Relaxed structures from a DFT study of gaseous Sn(NMe2)4; name: tetrakis(dimethylamido)tin (TDMASn)

They can include metastable forms and fragments. An ion may have rearranged or come apart. Learned potentials proposed many of the starting structures.

The cation of Sn(NMe2)4 (8 C, 24 H, 4 N and 1 Sn atoms, charge +1, doublet), relaxed in ωB97X-D3(BJ):
37
pbc="F F F"
Sn 0.188 -0.163 0.157
C 2.774 1.088 -0.719
N 1.778 0.986 0.339
C 2.278 1.329 1.666
H 3.147 2.126 -0.789
H 3.647 0.432 -0.543
H 2.342 0.821 -1.697
H 3.129 0.691 1.969
H 2.618 2.379 1.684
H 1.485 1.222 2.421
C -0.555 2.34 -1.706
N -1.1 1.233 -0.97
C -2.505 0.967 -1.115
H -1.218 3.218 -1.64
H -0.49 2.056 -2.775
H 0.449 2.583 -1.335
H -2.844 0.296 -0.315
H -3.087 1.903 -1.116
H -2.67 0.473 -2.094
C 1.513 -2.253 -1.569
N 0.265 -1.673 -1.094
C -0.918 -2.477 -1.364
H 2.371 -1.629 -1.285
H 1.51 -2.345 -2.67
H 1.675 -3.261 -1.145
H -1.088 -2.578 -2.451
H -0.822 -3.495 -0.943
H -1.816 -2.02 -0.921
C -1.462 0.746 2.464
N -1.092 -0.397 1.641
C -1.17 -1.681 2.329
H -2.51 0.646 2.799
H -0.832 0.849 3.367
H -1.386 1.684 1.89
H -2.208 -1.873 2.649
H -0.873 -2.499 1.654
H -0.525 -1.722 3.226

The anion of Sn(NMe2)4 (8 C, 24 H, 4 N and 1 Sn atoms, charge -1, doublet), relaxed in ωB97X-D3(BJ):
37
pbc="F F F"
Sn 0.157 0.358 -0.237
C 2.675 1.952 0.435
N 1.486 1.484 1.105
C 0.842 2.551 1.829
H 3.142 1.13 -0.135
H 3.429 2.318 1.168
H 2.496 2.789 -0.282
H 0.522 3.41 1.189
H -0.048 2.166 2.35
H 1.525 2.977 2.598
C -2.151 0.053 -2.237
N -0.866 -0.542 -1.965
C -0.048 -0.562 -3.153
H -2.768 0.061 -1.325
H -2.097 1.104 -2.614
H -2.705 -0.527 -3.008
H 0.949 -0.976 -2.926
H 0.11 0.444 -3.611
H -0.501 -1.201 -3.945
C 0.895 -2.652 -0.538
N 1.186 -1.403 0.11
C 2.186 -1.546 1.134
H 0.06 -2.532 -1.243
H 0.608 -3.441 0.197
H 1.773 -3.059 -1.095
H 1.891 -2.306 1.897
H 2.337 -0.59 1.654
H 3.166 -1.887 0.724
C -2.434 1.222 1.206
N -1.433 0.198 1.102
C -1.946 -1.111 1.404
H -2.035 2.196 0.874
H -2.79 1.353 2.255
H -3.347 1.022 0.594
H -2.774 -1.431 0.725
H -2.35 -1.164 2.441
H -1.143 -1.859 1.321
